Relaxed point defects in Ga3AlAs4 (P-43m)

Each is one defect in a periodic cell, named by the atoms that it adds and removes. Nearby atoms may have rearranged, and its site needn't be the most stable one. Unless it was free, the lattice is the bulk crystal's, which may come from another functional.

Si in place of one Ga atom (Al12As48Ga35Si, charge +1), relaxed in r2SCAN:
96
Lattice="5.6701 11.3403 5.6701 5.6701 5.6701 -11.3403 -5.6701 11.3403 -5.6701" pbc="T T T"
As 1.384 18.47 -15.568
Ga 2.834 17.011 -14.142
As 1.416 15.584 -12.757
As 4.242 24.092 -12.76
Al -0.002 11.34 -11.339
Ga 2.845 14.173 -11.332
Al 0.032 17.013 -11.343
Ga 2.841 19.817 -11.338
As 4.278 9.897 -9.894
As 1.418 12.755 -9.926
As -1.417 15.613 -9.946
As 4.251 15.605 -9.925
As 1.413 18.433 -9.918
As 4.24 21.274 -9.933
Si 5.665 8.502 -8.509
Ga 2.83 11.352 -8.474
Ga -0.002 14.186 -8.504
Ga 5.669 14.188 -8.507
Ga 2.839 17.014 -8.499
Ga 5.668 19.844 -8.507
Ga 2.831 22.688 -8.507
Ga 5.669 25.507 -8.508
As 4.283 7.126 -7.121
As 1.398 9.938 -7.09
As 7.053 9.892 -7.131
As -1.432 12.766 -7.082
As 4.255 12.774 -7.085
As 1.413 15.606 -7.088
As 7.083 15.606 -7.094
As 4.25 18.438 -7.085
As 1.415 21.274 -7.092
As 7.093 21.274 -7.085
As 4.254 24.101 -7.087
Ga 2.83 8.546 -5.669
Al 5.642 11.339 -5.676
Al -0.011 11.351 -5.662
Ga -2.835 14.217 -5.682
Ga 2.829 14.186 -5.668
Ga 8.489 14.169 -5.684
Al 0.002 17.022 -5.673
Al 5.659 17.008 -5.679
Al 11.306 17.015 -5.67
Ga 8.497 19.814 -5.682
Ga 2.83 19.852 -5.669
As 1.421 7.097 -4.278
As -1.436 9.939 -4.253
As 1.412 12.767 -4.261
As 7.077 12.75 -4.272
As -1.411 15.603 -4.257
As 4.246 15.606 -4.255
As 9.916 15.583 -4.263
As 1.409 18.441 -4.254
As 7.068 18.434 -4.263
As 4.244 21.278 -4.254
As 4.251 9.936 -4.246
Ga 8.503 17.013 -2.876
Ga -2.833 5.675 -2.838
Ga 2.843 5.684 -2.847
Ga 0.006 8.515 -2.836
Ga 5.669 8.511 -2.829
Ga 2.832 11.359 -2.832
Ga 0.007 14.182 -2.835
Ga 5.667 14.18 -2.846
Ga 2.832 17.024 -2.836
Ga -0.01 19.855 -2.834
Ga 5.657 19.851 -2.839
Ga 2.823 22.69 -2.838
As 1.413 4.269 -1.439
As -1.412 7.084 -1.412
As 4.252 7.093 -1.418
As 1.419 9.937 -1.422
As -1.404 12.761 -1.418
As 4.258 12.768 -1.416
As 1.417 15.605 -1.422
As 7.099 15.611 -1.432
As 4.251 18.44 -1.416
As 1.407 21.286 -1.406
Al 0.026 5.674 -0.004
Ga 2.841 8.518 -0.007
Al 0.006 11.339 0.005
Al 5.67 11.344 -0.004
Ga 2.837 14.184 -0.004
Ga 8.505 14.181 -0.008
Al -0.003 17.009 -0.005
Al 5.671 17.014 -0.014
Ga 2.826 19.852 -0.001
As 1.411 7.107 1.405
As 4.25 9.936 1.412
As 1.415 12.769 1.408
As 7.083 12.768 1.404
As 4.253 15.609 1.407
As 1.411 18.429 1.409
Ga 2.834 5.682 2.799
Ga 2.828 11.342 2.824
Ga 5.669 14.182 2.817
As 4.255 12.763 4.236

Si in place of one Ga atom (Al6As24Ga17Si, charge -1), relaxed in HSE06:
48
Lattice="-5.6701 -5.6701 5.6701 -5.6701 5.6701 5.6701 -5.6701 0 -11.3403" pbc="T T T"
Ga -8.533 -0.04 -8.456
As -7.092 1.43 -7.089
Ga -8.448 -2.799 -5.652
Al -5.631 0.031 -5.681
Ga -8.514 2.891 -5.675
Al -11.314 -0.007 -5.636
Al -11.419 -5.55 -5.545
As -9.818 -4.23 -4.213
As -12.76 -1.415 -4.224
As -7.064 -1.351 -4.239
As -9.871 1.405 -4.249
As -12.772 4.226 -4.223
Si -12.062 -3.636 -3.632
Ga -2.843 0.004 -2.852
Ga -5.664 -2.82 -2.844
Ga -14.189 -0.013 -2.753
Ga -11.332 2.8 -2.848
Ga -8.551 -0.047 -2.733
As -10.06 -1.531 -1.555
As -7.077 -4.203 -1.38
As -4.246 -1.413 -1.406
As -12.724 1.405 -1.38
As -7.07 1.424 -1.417
As -9.916 4.249 -1.425
Ga -8.56 -2.708 -0.062
Al -11.225 -0.041 -0.047
Al -5.654 0.024 0.012
Ga -8.486 2.842 0
As -9.89 -4.217 1.391
As -12.724 -1.38 1.399
As -7.075 -1.401 1.408
As -9.908 1.432 1.417
As -4.227 1.426 1.429
As -7.071 4.26 1.42
Ga -5.689 -2.855 2.823
Ga -11.344 -2.832 2.811
Ga -8.493 0.011 2.832
Ga -5.65 2.837 2.85
Ga -14.112 -0.005 2.886
As -7.113 -4.241 4.233
As -9.953 -1.389 4.223
As -4.288 -1.467 4.283
As -7.068 1.402 4.27
As -4.33 4.295 4.317
Ga -8.521 -2.794 5.644
Al -11.335 0.021 5.671
Ga -8.495 2.817 5.678
As -9.903 1.397 7.109

Ru in place of one Al atom (Al5As24Ga18Ru, charge -1, atomic moments summing to 1.5 μB), relaxed in r2SCAN:
48
Lattice="-5.6701 -5.6701 5.6701 -5.6701 5.6701 5.6701 -5.6701 0 -11.3403" pbc="T T T"
As -7.119 1.424 -7.088
Ga -8.529 -2.893 -5.663
Al -5.695 0.004 -5.689
Ga -8.523 2.888 -5.692
As -7.107 -1.423 -4.271
As -9.93 1.449 -4.265
As -9.923 -4.356 -4.245
Ga -11.328 -2.886 -2.857
Ga -14.129 -0.018 -2.872
Ga -8.514 0.015 -2.855
Ga -2.867 0.012 -2.877
Ga -11.361 2.88 -2.856
Ga -5.679 -2.821 -2.834
As -7.063 -4.239 -1.388
As -9.926 -1.415 -1.434
As -4.259 -1.404 -1.429
As -15.588 -1.312 -1.418
As -12.742 1.417 -1.434
As -7.087 1.42 -1.423
As -9.921 4.259 -1.413
Ga -8.507 -2.817 -0.002
Al -11.339 0.002 -0.003
Al -5.674 0.002 0.003
Ru -0.003 0.002 -0.001
Ga -8.506 2.839 -0.002
As -9.951 -4.24 1.385
As -12.752 -1.405 1.429
As -7.087 -1.417 1.432
As -1.424 -1.314 1.423
As -9.924 1.421 1.423
As -4.269 1.418 1.432
As -7.091 4.26 1.411
Ga -11.333 -2.821 2.832
Ga -5.684 -2.887 2.852
Ga -14.144 0.01 2.874
Ga -8.498 0.015 2.852
Ga -2.883 -0.018 2.87
Ga -5.649 2.882 2.853
As -7.093 -4.351 4.244
As -4.284 -1.45 4.281
As -9.909 -1.418 4.267
As -7.08 1.449 4.263
Ga -8.487 -2.888 5.655
Al -11.319 0.007 5.688
Al -5.672 0.003 5.67
Ga -8.485 2.889 5.689
As -7.06 -1.45 7.057
As -9.891 1.426 7.085

Ru in place of one Al atom (Al5As24Ga18Ru, charge +1), relaxed in r2SCAN:
48
Lattice="-5.6701 -5.6701 5.6701 -5.6701 5.6701 5.6701 -5.6701 0 -11.3403" pbc="T T T"
Ga -8.502 0.034 -8.498
As -7.092 1.435 -7.075
Ga -8.5 -2.821 -5.71
Al -5.672 0.002 -5.658
Ga -8.508 2.847 -5.636
As -9.968 -4.284 -4.296
As -7.099 -1.425 -4.258
As -9.913 1.41 -4.249
Ga -11.373 -2.823 -2.832
Ga -8.491 -0.004 -2.828
Ga -2.84 -0.031 -2.833
Ga -11.297 2.84 -2.838
Ga -5.662 2.828 -2.827
As -9.914 -1.428 -1.427
As -4.276 -1.415 -1.42
As -12.756 1.432 -1.433
As -7.082 1.415 -1.411
As -9.922 4.264 -1.41
Ga -8.505 -2.849 -0.005
Al -11.337 0 -0.017
Al -5.676 0.002 0.017
Ru -0.009 0.009 0.007
Ga -8.505 2.83 -0.004
As -9.91 -4.254 1.429
As -12.736 -1.417 1.418
As -7.096 -1.432 1.422
As -1.387 -1.381 1.382
As -9.926 1.414 1.407
As -4.258 1.434 1.435
As -7.09 4.264 1.406
Ga -5.638 -2.823 2.827
Ga -14.17 -0.033 2.827
Ga -8.517 -0.006 2.822
Ga -11.347 2.827 2.821
Ga -5.714 2.845 2.838
As -4.249 -1.402 4.246
As -12.769 1.415 4.234
As -7.098 1.41 4.247
As -7.045 -4.283 4.293
As -9.91 -1.425 4.252
Ga -8.505 2.845 5.631
Ga -8.51 -2.823 5.705
Al -11.339 -0.001 5.654
Al -5.673 0.014 5.671
As -7.096 -1.399 7.097
As -9.923 1.434 7.073
Ga -8.512 0.038 8.496
As -9.968 -1.368 9.969

Ru in place of one Al atom (Al5As24Ga18Ru, charge +3, atomic moments summing to 1.5 μB), relaxed in r2SCAN:
48
Lattice="-5.6701 -5.6701 5.6701 -5.6701 5.6701 5.6701 -5.6701 0 -11.3403" pbc="T T T"
As -7.031 -1.354 -9.97
Ga -8.528 0.067 -8.476
As -7.092 1.442 -7.068
Ga -8.48 -2.814 -5.72
Al -5.681 -0.001 -5.648
Ga -8.494 2.831 -5.604
As -9.965 -4.275 -4.292
As -9.914 1.4 -4.25
As -7.094 -1.431 -4.248
As -4.257 1.423 -4.238
Ga -2.872 -0.041 -2.855
Ga -11.385 -2.818 -2.82
Ga -8.486 -0.015 -2.822
Ga -11.261 2.813 -2.816
Ga -5.678 2.825 -2.831
As -7.087 -4.244 -1.438
As -9.897 -1.44 -1.427
As -4.273 -1.405 -1.407
As -12.746 1.433 -1.426
As -7.088 1.418 -1.413
As -9.924 4.282 -1.409
Ga -8.508 -2.873 0
Al -11.313 -0.007 -0.021
Al -5.7 -0.01 0.02
Ga -8.499 2.827 -0.003
As -12.734 -1.4 1.408
As -7.114 -1.443 1.426
As -9.916 1.42 1.406
As -4.271 1.435 1.428
As -7.086 4.286 1.405
Ga -5.625 -2.818 2.817
Ga -14.142 -0.04 2.847
Ga -8.529 -0.018 2.819
Ga -11.338 2.823 2.819
Ga -5.75 2.818 2.812
As -9.921 -1.432 4.245
As -4.247 -1.413 4.243
As -7.095 1.397 4.247
As -7.049 -4.28 4.298
Al -11.332 0.002 5.644
Ga -8.515 2.821 5.601
Ru -5.675 -5.651 5.676
Ga -8.534 -2.815 5.715
Al -5.668 0.007 5.668
As -7.096 -1.407 7.095
As -9.923 1.438 7.071
Ga -8.479 0.069 8.469
As -9.993 -1.343 9.979

Ru in place of one Al atom (Al5As24Ga18Ru, charge -3, atomic moments summing to 1.5 μB), relaxed in r2SCAN:
48
Lattice="-5.6701 -5.6701 5.6701 -5.6701 5.6701 5.6701 -5.6701 0 -11.3403" pbc="T T T"
As -7.075 1.4 -7.123
As -9.963 -1.445 -7.045
Al -5.664 0.022 -5.688
Ga -8.498 2.852 -5.737
Ga -8.556 -2.879 -5.607
As -10.007 -4.379 -4.349
As -7.09 -1.377 -4.261
As -9.942 1.464 -4.267
Ga -11.274 -2.886 -2.896
Ga -14.134 -0.056 -2.865
Ga -8.52 0.045 -2.853
Ga -5.687 -2.795 -2.823
Ga -2.8 0.051 -2.81
Ga -11.415 2.867 -2.837
As -7.097 -4.227 -1.399
As -15.552 -1.362 -1.44
As -9.935 -1.375 -1.422
As -4.247 -1.408 -1.418
As -12.78 1.409 -1.401
As -7.076 1.439 -1.426
As -9.923 4.26 -1.423
Ga -8.506 -2.766 -0.001
Al -11.36 0.014 0.008
Al -5.657 0.014 -0.008
Ga -8.508 2.854 -0.002
As -9.914 -4.228 1.399
As -12.764 -1.409 1.418
As -7.079 -1.374 1.421
As -1.465 -1.37 1.441
As -9.939 1.44 1.426
As -4.234 1.409 1.398
As -7.091 4.259 1.419
Ga -11.327 -2.8 2.821
Ga -14.208 0.05 2.807
Ga -5.599 2.868 2.834
Ga -5.734 -2.884 2.89
Ga -2.879 -0.054 2.86
Ga -8.495 0.045 2.852
As -6.995 -4.38 4.342
As -9.923 -1.382 4.259
As -7.072 1.464 4.265
Ga -8.451 -2.882 5.6
Al -11.349 0.021 5.687
Al -5.672 -0.004 5.669
Ga -8.517 2.849 5.733
Ru -5.673 5.494 5.672
As -7.046 -1.449 7.043
As -9.937 1.398 7.121

Ru in place of one Al atom (Al5As24Ga18Ru, charge -2, atomic moments summing to 2.2 μB), relaxed in r2SCAN:
48
Lattice="-5.6701 -5.6701 5.6701 -5.6701 5.6701 5.6701 -5.6701 0 -11.3403" pbc="T T T"
As -7.078 1.403 -7.116
Al -5.665 0.012 -5.692
Ga -8.512 2.836 -5.724
Ga -8.528 -2.845 -5.636
As -9.953 -4.282 -4.28
As -7.075 -1.392 -4.255
As -9.926 1.428 -4.26
Ga -11.305 -2.845 -2.856
Ga -5.67 -2.814 -2.824
Ga -14.186 -0.048 -2.82
Ga -8.51 0.018 -2.842
Ga -2.815 0.038 -2.823
Ga -11.387 2.828 -2.839
As -7.084 -4.241 -1.403
As -9.927 -1.387 -1.405
As -4.238 -1.415 -1.417
As -12.779 1.404 -1.398
As -7.081 1.43 -1.421
As -9.925 4.252 -1.43
Ga -8.507 -2.811 -0.002
Al -11.359 0.008 0.014
Al -5.655 0.009 -0.014
Ga -8.507 2.853 -0.002
As -9.928 -4.242 1.402
As -12.773 -1.416 1.417
As -7.085 -1.389 1.402
As -9.93 1.43 1.419
As -4.232 1.405 1.397
As -7.088 4.251 1.426
Ga -11.342 -2.815 2.823
Ga -14.195 0.038 2.819
Ga -8.503 0.017 2.839
Ga -2.827 -0.049 2.816
Ga -5.624 2.829 2.837
Ga -5.705 -2.844 2.853
As -7.056 -4.282 4.277
As -9.937 -1.392 4.253
As -4.265 -1.424 4.264
As -7.087 1.428 4.258
As -4.281 4.272 4.275
Ga -8.483 -2.845 5.629
Al -11.349 0.011 5.69
Al -5.672 -0.008 5.671
Ga -8.501 2.834 5.719
Ru -5.673 5.661 5.671
As -7.078 -1.426 7.076
As -9.935 1.404 7.113
As -7.065 4.267 7.066

Ru in place of one Al atom (Al5As24Ga18Ru, atomic moments summing to 0.7 μB), relaxed in r2SCAN:
48
Lattice="-5.6701 -5.6701 5.6701 -5.6701 5.6701 5.6701 -5.6701 0 -11.3403" pbc="T T T"
Ga -8.556 0.027 -8.45
As -7.084 1.429 -7.08
Ga -8.52 -2.852 -5.694
Al -11.34 0.024 -5.668
Al -5.668 0.006 -5.658
Ga -8.493 2.866 -5.673
Ru -11.339 5.572 -5.668
As -9.985 -4.324 -4.331
As -12.729 -1.414 -4.273
As -7.11 -1.42 -4.268
As -9.919 1.449 -4.262
Ga -11.344 -2.859 -2.862
Ga -14.12 0.026 -2.887
Ga -11.331 2.884 -2.857
Ga -5.68 -2.822 -2.844
Ga -8.503 0.018 -2.843
Ga -2.825 -0.005 -2.814
As -7.102 -4.244 -1.434
As -9.919 -1.422 -1.439
As -4.271 -1.408 -1.415
As -15.538 -1.33 -1.438
As -12.741 1.442 -1.442
As -7.08 1.423 -1.411
As -9.918 4.272 -1.413
Ga -8.503 -2.822 -0.001
Al -11.334 0.009 -0.019
Al -5.672 0.008 0.023
Ga -8.502 2.846 -0.001
As -9.906 -4.244 1.432
As -12.733 -1.409 1.418
As -7.086 -1.425 1.442
As -1.47 -1.328 1.444
As -9.923 1.425 1.414
As -4.264 1.442 1.442
As -7.088 4.273 1.416
Ga -11.325 -2.823 2.845
Ga -14.181 -0.009 2.813
Ga -8.502 0.017 2.843
Ga -5.662 -2.861 2.864
Ga -5.674 2.883 2.856
As -7.024 -4.324 4.336
As -9.899 -1.416 4.268
As -4.279 -1.415 4.277
As -7.087 1.449 4.263
Ga -8.486 -2.849 5.69
Al -11.341 0.009 5.66
Ga -8.511 2.866 5.675
As -9.922 1.427 7.085

Ru in place of one Al atom (Al5As24Ga18Ru, charge +2, atomic moments summing to 0.8 μB), relaxed in r2SCAN:
48
Lattice="-5.6701 -5.6701 5.6701 -5.6701 5.6701 5.6701 -5.6701 0 -11.3403" pbc="T T T"
As -7.091 1.434 -7.08
Ga -8.485 -2.821 -5.721
Al -5.678 -0.001 -5.655
Ga -8.492 2.838 -5.621
As -9.974 -4.283 -4.289
As -7.098 -1.431 -4.253
As -9.909 1.405 -4.255
As -12.704 4.296 -4.288
As -12.763 -1.408 -4.244
Ga -2.861 -0.04 -2.852
Ga -11.373 -2.818 -2.823
Ga -8.485 -0.01 -2.825
Ga -14.154 0.052 -2.849
Ga -11.278 2.832 -2.841
Ga -5.67 2.825 -2.833
As -7.092 -4.249 -1.433
As -9.908 -1.43 -1.428
As -4.28 -1.407 -1.412
As -12.741 1.433 -1.433
As -7.082 1.419 -1.414
As -9.924 4.271 -1.409
Ga -8.504 -2.848 -0.004
Al -11.323 0.002 -0.018
Al -5.688 0.003 0.017
Ga -8.505 2.827 -0.004
As -9.918 -4.246 1.425
As -12.731 -1.407 1.411
As -7.098 -1.433 1.426
As -9.925 1.419 1.41
As -4.274 1.437 1.436
As -7.089 4.272 1.406
Ga -5.636 -2.82 2.82
Ga -14.153 -0.042 2.845
Ga -8.527 -0.012 2.819
Ga -2.857 0.049 2.845
Ga -11.341 2.827 2.825
Ga -5.734 2.839 2.84
As -9.915 -1.431 4.249
As -4.249 -1.414 4.245
As -7.041 -4.281 4.288
As -7.1 1.402 4.251
As -4.323 4.311 4.3
Ga -8.519 2.832 5.614
Ru -5.681 -5.652 5.677
Ga -8.527 -2.822 5.717
Al -11.334 -0.001 5.653
Al -5.67 0.01 5.669
As -9.922 1.431 7.081

Ru in place of one Al atom (Al5As24Ga18Ru, charge +1), relaxed in HSE06:
48
Lattice="-5.6701 -5.6701 5.6701 -5.6701 5.6701 5.6701 -5.6701 0 -11.3403" pbc="T T T"
Ga -8.5 0.044 -8.501
As -7.093 1.444 -7.072
Ga -8.504 -2.826 -5.708
Al -5.676 0.006 -5.659
Ga -8.518 2.852 -5.634
As -9.974 -4.296 -4.307
As -7.097 -1.428 -4.261
As -9.92 1.406 -4.253
As -4.24 1.411 -4.242
Ga -11.369 -2.829 -2.841
Ga -8.5 -0.012 -2.833
Ga -2.833 -0.029 -2.83
Ga -11.297 2.85 -2.846
Ga -5.664 2.825 -2.829
As -15.641 -1.356 -1.368
As -9.922 -1.433 -1.425
As -4.272 -1.414 -1.419
As -12.749 1.44 -1.435
As -7.085 1.408 -1.416
As -9.923 4.266 -1.405
Ga -8.505 -2.848 -0.003
Al -11.336 0.004 -0.017
Al -5.674 0.005 0.014
Ru -0.009 0.001 0.009
Ga -8.505 2.827 -0.004
As -12.736 -1.414 1.414
As -7.088 -1.431 1.421
As -1.386 -1.37 1.377
As -9.923 1.41 1.413
As -4.263 1.441 1.435
As -7.088 4.265 1.402
Ga -5.643 -2.828 2.835
Ga -14.176 -0.032 2.824
Ga -8.511 -0.012 2.829
Ga -11.346 2.825 2.825
Ga -5.713 2.853 2.845
As -4.244 -1.401 4.24
As -12.772 1.41 4.236
As -7.09 1.406 4.249
As -7.036 -4.297 4.305
As -9.914 -1.429 4.258
Ga -8.497 2.847 5.63
Ga -8.505 -2.829 5.702
Al -11.337 0.004 5.655
Al -5.673 0.003 5.67
As -7.101 -1.398 7.1
As -9.922 1.44 7.073
Ga -8.514 0.046 8.501

Ru in place of one Al atom (Al5As24Ga18Ru, atomic moments summing to 0.7 μB), relaxed in HSE06:
48
Lattice="-5.6701 -5.6701 5.6701 -5.6701 5.6701 5.6701 -5.6701 0 -11.3403" pbc="T T T"
Ga -8.555 0.031 -8.449
As -9.945 -1.415 -7.061
As -7.085 1.437 -7.078
Ga -8.518 -2.852 -5.685
Al -11.338 0.022 -5.668
Al -5.666 0.01 -5.665
Ga -8.496 2.877 -5.672
As -9.994 -4.329 -4.347
As -12.731 -1.416 -4.276
As -7.1 -1.415 -4.268
As -9.924 1.454 -4.262
Ga -11.339 -2.862 -2.87
Ga -11.336 2.891 -2.853
Ga -5.683 -2.83 -2.842
Ga -8.512 0.013 -2.847
Ga -2.814 -0.002 -2.804
As -7.103 -4.256 -1.431
As -9.926 -1.425 -1.434
As -4.276 -1.405 -1.42
As -15.534 -1.323 -1.442
As -12.743 1.442 -1.439
As -7.081 1.415 -1.418
As -9.912 4.271 -1.41
Ga -8.504 -2.83 -0.001
Al -11.336 0.011 -0.017
Al -5.673 0.009 0.021
Ga -8.502 2.835 0
As -9.903 -4.256 1.433
As -12.732 -1.404 1.422
As -7.081 -1.429 1.438
As -1.473 -1.322 1.448
As -9.923 1.416 1.419
As -4.266 1.442 1.441
As -7.092 4.272 1.411
Ga -11.324 -2.829 2.842
Ga -14.191 -0.002 2.806
Ga -8.494 0.013 2.848
Ga -5.664 -2.863 2.871
Ga -5.67 2.891 2.854
As -9.906 -1.414 4.268
As -7.08 1.453 4.265
As -7.017 -4.325 4.35
Ga -8.49 -2.85 5.685
Al -11.338 0.011 5.666
Ga -8.508 2.879 5.672
Ru -5.671 5.556 5.67
As -9.919 1.438 7.081
Ga -8.451 0.029 8.45

Ru in place of one Al atom (Al5As24Ga18Ru, charge -1, atomic moments summing to 1.5 μB), relaxed in HSE06:
48
Lattice="-5.6701 -5.6701 5.6701 -5.6701 5.6701 5.6701 -5.6701 0 -11.3403" pbc="T T T"
As -7.097 -1.31 -9.911
As -7.118 1.431 -7.091
Al -5.699 0.007 -5.693
Ga -8.528 2.895 -5.698
Ga -8.533 -2.894 -5.648
As -7.103 -1.42 -4.269
As -4.282 1.425 -4.29
As -9.939 1.452 -4.271
As -9.917 -4.365 -4.239
Ga -11.316 -2.889 -2.863
Ga -14.128 -0.019 -2.875
Ga -8.524 0.014 -2.859
Ga -2.872 0.008 -2.878
Ga -11.363 2.888 -2.855
Ga -5.679 -2.826 -2.834
As -7.062 -4.244 -1.383
As -9.933 -1.413 -1.43
As -4.264 -1.405 -1.425
As -12.748 1.425 -1.434
As -7.088 1.411 -1.427
As -9.918 4.26 -1.406
Ga -8.507 -2.815 -0.002
Al -11.343 0.01 -0.005
Al -5.67 0.009 0.006
Ru -0.004 -0.001 -0.001
Ga -8.505 2.831 -0.002
As -12.747 -1.407 1.423
As -7.08 -1.414 1.428
As -9.923 1.413 1.426
As -4.263 1.426 1.431
As -7.092 4.261 1.405
Ga -11.334 -2.826 2.832
Ga -5.696 -2.889 2.858
Ga -14.139 0.006 2.874
Ga -8.489 0.015 2.857
Ga -2.884 -0.019 2.872
Ga -5.647 2.889 2.852
As -7.1 -4.361 4.237
As -4.282 -1.456 4.282
As -9.911 -1.417 4.266
As -7.072 1.453 4.269
Ga -8.481 -2.891 5.641
Al -11.315 0.009 5.691
Al -5.672 -0.004 5.67
Ga -8.482 2.896 5.694
As -7.06 -1.456 7.056
As -9.893 1.433 7.089
As -9.915 -1.309 9.913

Ru in place of one Al atom (Al5As24Ga18Ru, charge -2, atomic moments summing to 2.2 μB), relaxed in HSE06:
48
Lattice="-5.6701 -5.6701 5.6701 -5.6701 5.6701 5.6701 -5.6701 0 -11.3403" pbc="T T T"
As -7.075 1.398 -7.117
Al -5.661 0.008 -5.699
Ga -8.516 2.832 -5.732
Ga -8.528 -2.846 -5.633
As -9.943 -4.272 -4.273
As -7.072 -1.39 -4.261
As -9.933 1.434 -4.259
Ga -11.303 -2.846 -2.859
Ga -5.672 -2.812 -2.822
Ga -14.192 -0.057 -2.814
Ga -8.516 0.015 -2.847
Ga -2.816 0.048 -2.825
Ga -11.402 2.832 -2.841
As -7.082 -4.242 -1.394
As -9.938 -1.384 -1.404
As -4.228 -1.418 -1.418
As -12.778 1.396 -1.395
As -7.083 1.429 -1.426
As -9.923 4.248 -1.437
Ga -8.506 -2.802 -0.001
Al -11.362 0.007 0.023
Al -5.652 0.007 -0.023
Ru -0.003 0.001 0.001
Ga -8.507 2.851 -0.002
As -9.931 -4.242 1.393
As -12.783 -1.42 1.416
As -7.075 -1.384 1.403
As -9.93 1.43 1.425
As -4.233 1.397 1.393
As -7.089 4.246 1.434
Ga -11.341 -2.813 2.82
Ga -2.821 -0.058 2.812
Ga -14.193 0.048 2.821
Ga -8.498 0.015 2.845
Ga -5.61 2.833 2.839
Ga -5.706 -2.846 2.855
As -7.067 -4.272 4.27
As -9.94 -1.39 4.259
As -4.265 -1.421 4.264
As -7.079 1.434 4.258
As -4.279 4.268 4.278
Ga -8.483 -2.846 5.628
Al -11.353 0.007 5.698
Al -5.672 -0.007 5.67
Ga -8.498 2.831 5.728
As -7.077 -1.421 7.075
As -9.937 1.398 7.114
As -7.066 4.264 7.063

Ru in place of one Al atom (Al5As24Ga18Ru, charge +3, atomic moments summing to 1.5 μB), relaxed in HSE06:
48
Lattice="-5.6701 -5.6701 5.6701 -5.6701 5.6701 5.6701 -5.6701 0 -11.3403" pbc="T T T"
As -7.016 -1.348 -9.984
Ga -8.52 0.074 -8.486
As -9.904 -1.409 -7.101
As -7.091 1.444 -7.067
Ga -8.478 -2.814 -5.719
Al -5.683 0.003 -5.644
Ga -8.494 2.831 -5.6
As -9.979 -4.284 -4.309
As -9.922 1.398 -4.258
As -7.092 -1.43 -4.246
As -4.247 1.418 -4.242
Ga -11.391 -2.817 -2.826
Ga -8.497 -0.019 -2.827
Ga -2.868 -0.044 -2.849
Ga -11.249 2.82 -2.813
Ga -5.671 2.817 -2.832
As -7.095 -4.253 -1.434
As -9.909 -1.442 -1.428
As -4.278 -1.404 -1.406
As -12.742 1.439 -1.43
As -7.089 1.41 -1.421
As -9.921 4.289 -1.399
Ga -8.507 -2.863 -0.001
Al -11.313 -0.002 -0.022
Al -5.7 -0.005 0.019
Ga -8.502 2.811 -0.002
As -12.727 -1.4 1.407
As -7.105 -1.442 1.426
As -9.918 1.411 1.416
As -4.276 1.439 1.429
As -7.093 4.293 1.393
Ga -5.622 -2.816 2.823
Ga -14.147 -0.044 2.841
Ga -8.518 -0.02 2.826
Ga -11.344 2.815 2.823
Ga -5.759 2.828 2.807
As -9.92 -1.431 4.245
As -7.035 -4.289 4.314
As -7.084 1.398 4.252
Al -11.328 0.004 5.641
Ga -8.517 2.819 5.596
Ru -5.678 -5.654 5.678
Ga -8.535 -2.816 5.714
Al -5.668 -0.006 5.667
As -7.107 -1.403 7.097
As -9.924 1.439 7.073
Ga -8.485 0.075 8.477
As -10.011 -1.333 9.996

Ru in place of one Al atom (Al5As24Ga18Ru, charge -3, atomic moments summing to 1.5 μB), relaxed in HSE06:
48
Lattice="-5.6701 -5.6701 5.6701 -5.6701 5.6701 5.6701 -5.6701 0 -11.3403" pbc="T T T"
As -7.069 1.394 -7.123
Ga -8.504 2.854 -5.755
Al -5.656 0.017 -5.694
Ga -8.558 -2.879 -5.602
As -10.017 -4.368 -4.357
As -7.087 -1.371 -4.264
As -9.937 1.467 -4.271
Ga -11.271 -2.886 -2.896
Ga -14.139 -0.059 -2.861
Ga -8.524 0.044 -2.851
Ga -5.683 -2.789 -2.824
Ga -2.79 0.07 -2.8
Ga -11.422 2.858 -2.84
As -7.092 -4.23 -1.402
As -15.56 -1.359 -1.442
As -9.94 -1.378 -1.415
As -4.233 -1.407 -1.418
As -12.782 1.402 -1.393
As -7.076 1.44 -1.428
As -9.92 4.257 -1.439
Ga -8.506 -2.774 -0.001
Al -11.363 0.011 0.016
Al -5.653 0.012 -0.016
Ga -8.508 2.857 -0.002
As -9.92 -4.23 1.402
As -12.78 -1.411 1.417
As -7.073 -1.375 1.414
As -1.46 -1.372 1.447
As -9.938 1.44 1.426
As -4.231 1.404 1.391
As -7.093 4.253 1.435
Ga -11.331 -2.792 2.821
Ga -8.491 0.044 2.849
Ga -14.217 0.07 2.795
Ga -5.59 2.861 2.841
Ga -5.736 -2.885 2.889
Ga -2.874 -0.056 2.858
As -6.985 -4.369 4.349
As -9.924 -1.375 4.264
As -4.295 -1.447 4.296
As -7.077 1.466 4.27
Ga -8.448 -2.881 5.595
Al -11.358 0.015 5.693
Al -5.671 -0.002 5.669
Ga -8.513 2.852 5.748
Ru -5.676 5.483 5.676
As -7.044 -1.448 7.041
As -9.942 1.392 7.12
